Relaxed crystal structures

ScTi7Fe8 (Pm-3m), relaxed in r2SCAN:
{"group": "Pm-3m", "cell": {"a": 5.912}, "sites": [["Sc", "1a", 0, 0, 0], ["Ti", "1b", 0.5, 0.5, 0.5], ["Ti", "3c", 0, 0.5, 0.5], ["Ti", "3d", 0.5, 0, 0], ["Fe", "8g", 0.2541, 0.2541, 0.2541]]}

Fe9Be9AlSi8 (I4mm), relaxed in r2SCAN:
{"group": "I4mm", "cell": {"a": 8.39, "c": 7.384}, "sites": [["Fe", "2a", 0, 0, 0.004], ["Fe", "8c", 0.3305, 0.3305, 0.9881], ["Fe", "8d", 0.3332, 0, -0.0062], ["Be", "2a", 0, 0, 0.337], ["Be", "8c", 0.3317, 0.3317, 0.3416], ["Be", "8d", 0.3363, 0, 0.3366], ["Al", "2a", 0, 0, 0.6639], ["Si", "8c", 0.3313, 0.3313, 0.6633], ["Si", "8d", 0.3292, 0, 0.6596]]}

Fe20Be20AlSi19 (P4), relaxed in r2SCAN:
{"group": "P4", "cell": {"a": 8.842, "c": 7.348}, "sites": [["Fe", "1a", 0, 0, 0.009], ["Fe", "1b", 0.5, 0.5, -0.0016], ["Fe", "4d", 0.3002, 0.9, -0.0003], ["Fe", "4d", 0.4002, 0.2002, -0.001], ["Fe", "4d", 0.2035, 0.102, 0.4951], ["Fe", "2c", 0, 0.5, 0.4995], ["Fe", "4d", 0.3002, 0.4005, 0.4996], ["Be", "1a", 0, 0, 0.3438], ["Be", "1b", 0.5, 0.5, 0.3439], ["Be", "4d", 0.3008, 0.8999, 0.3437], ["Be", "4d", 0.4008, 0.2004, 0.3434], ["Be", "4d", 0.2026, 0.1016, 0.847], ["Be", "2c", 0, 0.5, 0.842], ["Be", "4d", 0.2987, 0.3996, 0.8424], ["Al", "1a", 0, 0, 0.6713], ["Si", "1b", 0.5, 0.5, 0.669], ["Si", "4d", 0.2968, 0.9014, 0.6669], ["Si", "4d", 0.3999, 0.2, 0.6676], ["Si", "4d", 0.2013, 0.1008, 0.1698], ["Si", "2c", 0, 0.5, 0.1682], ["Si", "4d", 0.3004, 0.4004, 0.168]]}

Ti5Fe4Ru (P4/m), relaxed in r2SCAN:
{"group": "P4/m", "cell": {"a": 6.633, "c": 2.968}, "sites": [["Ru", "1a", 0, 0, 0], ["Fe", "4j", 0.2013, 0.4014, 0], ["Ti", "1d", 0.5, 0.5, 0.5], ["Ti", "4k", 0.3058, 0.1032, 0.5]]}

Ti7TaFe8 (Pm-3m), relaxed in r2SCAN:
{"group": "Pm-3m", "cell": {"a": 5.931}, "sites": [["Ta", "1a", 0, 0, 0], ["Ti", "1b", 0.5, 0.5, 0.5], ["Ti", "3c", 0, 0.5, 0.5], ["Ti", "3d", 0.5, 0, 0], ["Fe", "8g", 0.2506, 0.2506, 0.2506]]}

Ti8ReFe7 (Pm-3m), relaxed in r2SCAN:
{"group": "Pm-3m", "cell": {"a": 5.929}, "sites": [["Re", "1a", 0, 0, 0], ["Fe", "1b", 0.5, 0.5, 0.5], ["Fe", "3c", 0, 0.5, 0.5], ["Fe", "3d", 0.5, 0, 0], ["Ti", "8g", 0.252, 0.252, 0.252]]}
